Relaxed surfaces of CaPb2S3 (Immm)

Miller indices refer to the conventional cell with roughly a = 4.2 Å, b = 12.4 Å, c = 5.9 Å. A slab's termination, or an adsorbate's site, needn't be the most stable one. Unless it was free, the lattice is the bulk crystal's, which may come from another functional.

A (001) slab (5 Ca, 10 Pb and 15 S atoms), relaxed in r2SCAN+rVV10:
30
Lattice="4.1273 0 0 0 12.5017 0 0 0 26.7501" pbc="T T F"
S 2.064 1.948 7.551
Pb 0 4.18 7.588
Pb 0 8.321 7.588
S 2.064 10.554 7.551
Ca 0 0 7.688
S 2.064 6.251 7.671
Pb 2.064 2.068 10.38
S 0 4.281 10.373
S 0 8.22 10.373
Pb 2.064 10.434 10.38
S 0 0 10.487
Ca 2.064 6.251 10.451
Ca 0 0 13.375
S 2.064 1.983 13.375
Pb 0 4.109 13.375
S 2.064 6.251 13.375
Pb 0 8.393 13.375
S 2.064 10.519 13.375
S 0 0 16.263
Ca 2.064 6.251 16.299
Pb 2.064 2.068 16.37
S 0 4.281 16.377
S 0 8.22 16.377
Pb 2.064 10.434 16.37
Ca 0 0 19.062
S 2.064 6.251 19.079
S 2.064 1.948 19.199
Pb 0 4.18 19.162
Pb 0 8.321 19.162
S 2.064 10.554 19.199

A (130) slab (5 Ca, 10 Pb and 15 S atoms), relaxed in r2SCAN+rVV10:
30
Lattice="5.865 0 0 -2.9325 8.7978 0 0 0 26.9253" pbc="T T F"
Pb 2.933 0.01 7.636
S 0 5.702 7.611
S 0 0.085 7.698
S 2.933 2.914 7.656
Pb 2.933 5.867 7.681
Ca 0 2.892 7.755
S 0 8.778 10.406
S 0 2.834 10.526
Pb 2.933 2.904 10.481
Pb 0 5.838 10.456
S 2.933 5.944 10.516
Ca 2.933 8.789 10.482
S 2.933 8.719 13.316
Pb 2.933 0.008 13.446
Pb 0 2.981 13.479
S 0 5.893 13.463
Ca 2.933 5.893 13.463
S 2.933 3.068 13.609
Pb 0 0.085 16.445
S 2.933 0.155 16.399
Ca 2.933 2.998 16.443
S 2.933 5.843 16.409
S 0 3.009 16.519
Pb 0 5.949 16.47
Ca 2.933 0.097 19.171
S 2.933 2.904 19.227
Pb 2.933 5.92 19.244
S 0 0.075 19.27
Pb 0 2.979 19.29
S 0 6.085 19.314

A (150) slab (5 Ca, 10 Pb and 15 S atoms), relaxed in r2SCAN+rVV10:
30
Lattice="5.865 0 0 -2.9325 12.064 0 0 0 25.0086" pbc="T T F"
S 0 7.939 7.62
Pb 2.933 7.938 7.57
S 2.933 10.581 8.227
Ca 0 10.536 8.338
S 2.933 1.248 9.041
Pb 0 1.401 9.11
Pb 2.933 4.119 9.758
S 0 4.196 9.81
Ca 0 7.017 10.185
S 2.933 7.043 10.211
S 0 9.801 10.998
Pb 2.933 9.864 11.012
Pb 2.933 0.569 11.769
S 0 0.742 11.836
Ca 0 3.53 12.504
S 2.933 3.53 12.504
S 0 6.318 13.172
Pb 2.933 6.491 13.239
Pb 0 9.26 13.997
S 2.933 9.323 14.011
Ca 0 0.043 14.824
S 2.933 0.017 14.797
S 0 2.864 15.198
Pb 2.933 2.941 15.251
Pb 0 5.659 15.898
S 2.933 5.812 15.968
Ca 2.933 8.588 16.67
S 0 8.543 16.782
Pb 0 11.186 17.438
S 2.933 11.185 17.388

A (011) slab (6 Ca, 12 Pb and 18 S atoms), relaxed in r2SCAN+rVV10 with the first 18 atoms held:
36
Lattice="7.2063 0 0 -2.3638 7.9089 0 0 0 30.9493" pbc="T T F"
S 4.916 1.469 11.884
S 3.734 5.424 11.884
Pb 2.414 2.875 12.82
Pb 1.232 6.83 12.82
S 1.193 0.357 13.707
S 0.011 4.311 13.707
Pb 5.997 1.792 14.594
Pb 4.815 5.747 14.594
S 3.495 3.198 15.53
S 2.313 7.153 15.53
Ca 2.387 0.713 16.362
Ca 1.205 4.668 16.362
S 0.097 2.183 17.194
S -1.085 6.137 17.194
Pb 4.801 3.589 18.13
Pb 3.619 7.543 18.13
S 3.58 1.07 19.017
S 2.398 5.024 19.017
Pb -0.151 2.153 7.823
S 4.945 3.539 8.561
S 3.747 7.666 8.578
Pb 3.791 1.11 9.348
Pb 2.543 5.192 9.385
S 1.121 2.541 10.215
S 0.096 6.419 10.323
Ca -1.126 4 11.051
Ca -2.243 7.906 11.05
Pb 1.169 2.547 20.005
Pb -0.009 6.407 20.011
S 5.86 3.95 20.836
S 4.823 7.852 21.168
Ca 4.775 1.451 21.474
Ca 3.493 5.307 21.581
S 2.593 2.802 22.481
S 1.387 6.983 22.462
Pb 1.655 0.454 23.332
